Relaxed point defects in SbTe3Li4Rh8 (Pm-3m)

Each is one defect in a periodic cell, named by the atoms that it adds and removes. Nearby atoms may have rearranged, and its site needn't be the most stable one. Unless it was free, the lattice is the bulk crystal's, which may come from another functional.

One Sb vacancy (Li16Rh32Sb3Te12, net moment 8.8 μB), relaxed in r2SCAN+rVV10:
63
Lattice="6.1496 -6.1496 -6.1496 6.1496 6.1496 -6.1496 6.1496 6.1496 6.1496" pbc="T T T"
Te 9.255 0 -9.255
Rh 7.695 -1.534 -7.695
Rh 7.695 1.534 -7.695
Rh 10.753 1.546 -7.683
Li 6.15 -3.101 -6.15
Sb 6.15 0 -6.15
Li 9.224 0 -6.15
Li 6.15 3.101 -6.15
Te 9.194 3.105 -6.15
Li 12.299 3.075 -6.15
Rh 4.636 -4.636 -4.636
Rh 4.604 -1.534 -4.604
Rh 7.695 -1.534 -4.604
Rh 4.604 1.534 -4.604
Rh 7.695 1.534 -4.604
Rh 10.753 1.546 -4.616
Rh 4.636 4.636 -4.636
Rh 7.663 4.636 -4.636
Rh 10.766 4.604 -4.604
Rh 13.833 4.604 -4.604
Li 3.075 -3.075 -3.075
Te 6.15 -3.105 -3.105
Li 6.15 0 -3.075
Li 3.075 3.075 -3.075
Te 6.15 3.105 -3.105
Li 9.224 3.075 -3.075
Li 6.15 6.15 -3.101
Te 9.194 6.15 -3.105
Li 12.299 6.15 -3.075
Te 3.045 0 -3.045
Te 9.255 0 -3.045
Te 12.299 3.045 -3.045
Rh 1.514 -1.514 -1.514
Rh 4.616 -1.546 -1.546
Rh 7.683 -1.546 -1.546
Rh 1.514 1.514 -1.514
Rh 4.616 1.546 -1.546
Rh 7.683 1.546 -1.546
Rh 10.785 1.514 -1.514
Rh 4.604 4.604 -1.534
Rh 7.695 4.604 -1.534
Rh 10.753 4.616 -1.546
Rh 7.695 7.695 -1.534
Rh 10.753 7.683 -1.546
Li 3.049 0 0
Sb 6.15 0 0
Li 9.25 0 0
Te 3.045 3.045 0
Te 9.255 3.045 0
Li 6.15 3.075 0
Sb 6.15 6.15 0
Li 9.224 6.15 0
Te 9.255 9.255 0
Rh 1.514 1.514 1.514
Rh 4.616 1.546 1.546
Rh 7.683 1.546 1.546
Rh 4.604 4.604 1.534
Rh 7.695 4.604 1.534
Rh 7.695 7.695 1.534
Li 3.075 3.075 3.075
Te 6.15 3.105 3.105
Li 6.15 6.15 3.101
Rh 4.636 4.636 4.636
